Relaxed surfaces of AgSbS2 (C2/c)

Miller indices refer to the conventional cell with roughly a = 12.9 Å, b = 4.4 Å, c = 13.2 Å, beta = 98.5°. A slab's termination, or an adsorbate's site, needn't be the most stable one. Unless it was free, the lattice is the bulk crystal's, which may come from another functional.

A (101) slab (24 Ag, 48 S and 24 Sb atoms), relaxed in r2SCAN+rVV10:
96
Lattice="8.9241 0 0 0 19.776 0 0 0 27.031" pbc="T T F"
S 3.88 9.503 7.878
S 8.535 9.538 7.87
S 2.638 19.431 7.866
S 7.271 19.395 7.888
Ag 7.272 7.51 8.152
Ag 3.889 17.394 8.152
Sb 4.425 1.395 8.288
Sb 8.824 1.545 8.27
Sb 6.73 11.275 8.27
Sb 2.35 11.439 8.264
S 7.296 3.312 9.024
S 8.355 12.932 9.03
S 2.793 3.017 9.103
S 3.883 13.178 9.062
Ag 4.141 4.927 9.367
Ag 8.756 5.197 9.396
Ag 6.977 14.81 9.356
Ag 2.43 15.078 9.4
S 5.603 6.756 9.636
S 1.471 6.952 9.59
S 0.79 16.839 9.551
S 5.528 16.643 9.671
Sb 4.242 8.776 10.2
Sb 6.916 18.656 10.207
Sb 0.099 8.824 10.341
Sb 2.139 18.71 10.34
S 5.067 0.579 10.566
S 0.428 0.775 10.602
S 6.102 10.469 10.553
S 1.802 10.676 10.594
Ag 6.681 2.582 11.364
Ag 4.469 12.401 11.426
Ag 8.865 12.462 11.444
Ag 2.282 2.505 11.531
S 0.61 4.432 12.158
S 5.011 4.429 12.218
S 1.674 14.334 12.152
S 6.09 14.292 12.22
Sb 8.837 16.1 12.407
Sb 2.316 6.239 12.475
Sb 6.719 6.247 12.451
Sb 4.431 16.145 12.512
S 0.761 8.026 13.248
S 1.389 17.942 13.203
S 5.215 8.02 13.289
S 6.005 17.87 13.326
Ag 4.602 0.026 13.47
Ag 2.231 9.888 13.516
Ag 6.693 9.888 13.516
Ag 8.784 19.75 13.561
S 7.381 1.906 13.705
S 8.171 11.756 13.742
S 3.073 1.834 13.828
S 3.701 11.75 13.783
Sb 0.031 3.631 14.519
Sb 4.549 3.676 14.624
Sb 2.146 13.537 14.556
Sb 6.667 13.529 14.58
S 7.296 5.484 14.811
S 8.375 15.347 14.813
S 2.788 5.442 14.879
S 3.853 15.344 14.873
Ag 2.181 17.27 15.5
Ag 4.521 7.314 15.588
Ag 8.917 7.375 15.605
Ag 6.706 17.194 15.667
S 2.66 9.1 16.437
S 4.034 19.001 16.429
S 7.284 9.307 16.478
S 8.319 19.197 16.465
Sb 2.323 1.066 16.692
Sb 4.363 10.952 16.69
Sb 6.47 1.12 16.824
Sb 0.22 11 16.831
S 7.858 3.133 17.36
S 2.991 12.824 17.442
S 7.783 13.02 17.395
S 3.672 2.937 17.48
Ag 2.032 4.698 17.631
Ag 4.63 14.579 17.635
Ag 6.409 4.966 17.675
Ag 0.321 14.849 17.664
S 1.669 16.759 17.928
S 0.579 6.598 17.969
S 5.031 6.844 18.001
S 6.09 16.464 18.007
Sb 0.037 18.381 18.743
Sb 2.112 8.337 18.767
Sb 6.657 8.501 18.761
Sb 4.562 18.231 18.761
Ag 0.573 2.382 18.879
Ag 6.114 12.266 18.879
S 6.116 0.381 19.143
S 1.824 0.345 19.165
S 4.851 10.238 19.161
S 0.582 10.273 19.153

A (11-1) slab (24 Ag, 48 S and 24 Sb atoms), relaxed in r2SCAN+rVV10 with the first 34 atoms held:
96
Lattice="13.5034 0 0 -3.4562 13.5314 0 0 0 26.5998" pbc="T T F"
Ag 2.812 8.408 11.267
Ag 9.564 8.408 11.267
S -2.84 11.197 11.633
S 3.911 11.197 11.633
Sb 0.624 3.446 11.651
Sb 7.376 3.446 11.651
Ag 1.551 12.085 12.361
Ag 8.303 12.085 12.361
S 5.335 4.657 12.472
S 12.087 4.657 12.472
Sb -0.666 7.081 12.652
Sb 6.086 7.081 12.652
S 5.77 0.93 12.8
S 12.521 0.93 12.8
Ag 3.803 2.19 13.3
Ag 10.555 2.19 13.3
S 3.844 7.842 13.345
S 10.596 7.842 13.345
S 0.306 10.068 13.255
S 7.057 10.068 13.255
S 1.836 3.449 13.8
S 8.588 3.449 13.8
Sb -1.936 10.83 13.947
Sb 4.815 10.83 13.947
S -1.186 13.253 14.128
S 5.566 13.253 14.128
Ag 2.598 5.825 14.239
Ag 9.35 5.825 14.239
Sb 0.23 0.934 14.949
Sb 6.981 0.934 14.949
S 0.238 6.713 14.967
S 6.99 6.713 14.967
Ag 1.338 9.503 15.333
Ag 8.089 9.503 15.333
S 5.704 10.271 7.372
S -1.136 10.395 7.464
Ag -1.691 8.104 7.722
Sb 2.162 1.704 7.986
Sb 8.701 1.998 8.001
S 0.244 3.181 8.135
Ag 3.545 9.751 8.149
Sb 0.875 5.597 8.334
S 11.963 5.853 8.322
S 6.799 3.503 8.405
Sb 7.591 5.914 8.578
Ag 10.137 10.822 8.555
S 7.352 0.035 8.832
S -2.915 13.441 8.914
S 5.393 6.703 8.998
S 8.655 8.952 9.118
S 1.697 8.718 9.161
Ag 12.006 1.026 9.648
Sb 6.318 9.709 9.575
Sb -0.394 9.879 9.724
Ag 5.385 1.12 9.765
S 3.326 2.396 10.006
S 10.046 2.412 9.995
S 7.12 12.198 10.051
S 0.359 12.288 10.061
Ag 4.076 4.96 10.179
Ag 10.791 4.935 10.277
S 1.603 5.574 10.746
S 8.452 5.633 10.953
Sb 5.166 13.311 11.025
Sb -1.634 13.342 11.104
Sb -0.968 4.568 15.495
Sb 5.735 4.6 15.575
S 2.449 12.278 15.647
S 9.298 12.336 15.854
Ag 0.111 12.975 16.323
Ag 6.825 12.951 16.421
S 10.542 5.623 16.539
S 3.781 5.713 16.548
S 4.312 1.967 16.605
S 11.031 1.983 16.594
Ag 8.972 3.259 16.835
Sb 11.295 8.031 16.876
Ag 2.351 3.354 16.951
Sb 4.583 8.202 17.024
S 9.204 9.192 17.439
S 2.246 8.958 17.482
S 5.508 11.207 17.602
S 0.313 4.469 17.686
S 7.005 4.344 17.768
Ag 0.764 7.089 18.045
Sb 3.31 11.996 18.022
S 7.559 0.876 18.194
S -1.062 12.058 18.278
Sb 10.026 12.313 18.265
S 0.61 1.198 18.464
Ag 7.356 8.16 18.451
Sb 5.656 2.381 18.599
Sb 12.195 2.675 18.613
Ag -0.912 9.807 18.878
S -1.466 7.516 19.136
S 5.197 7.64 19.228
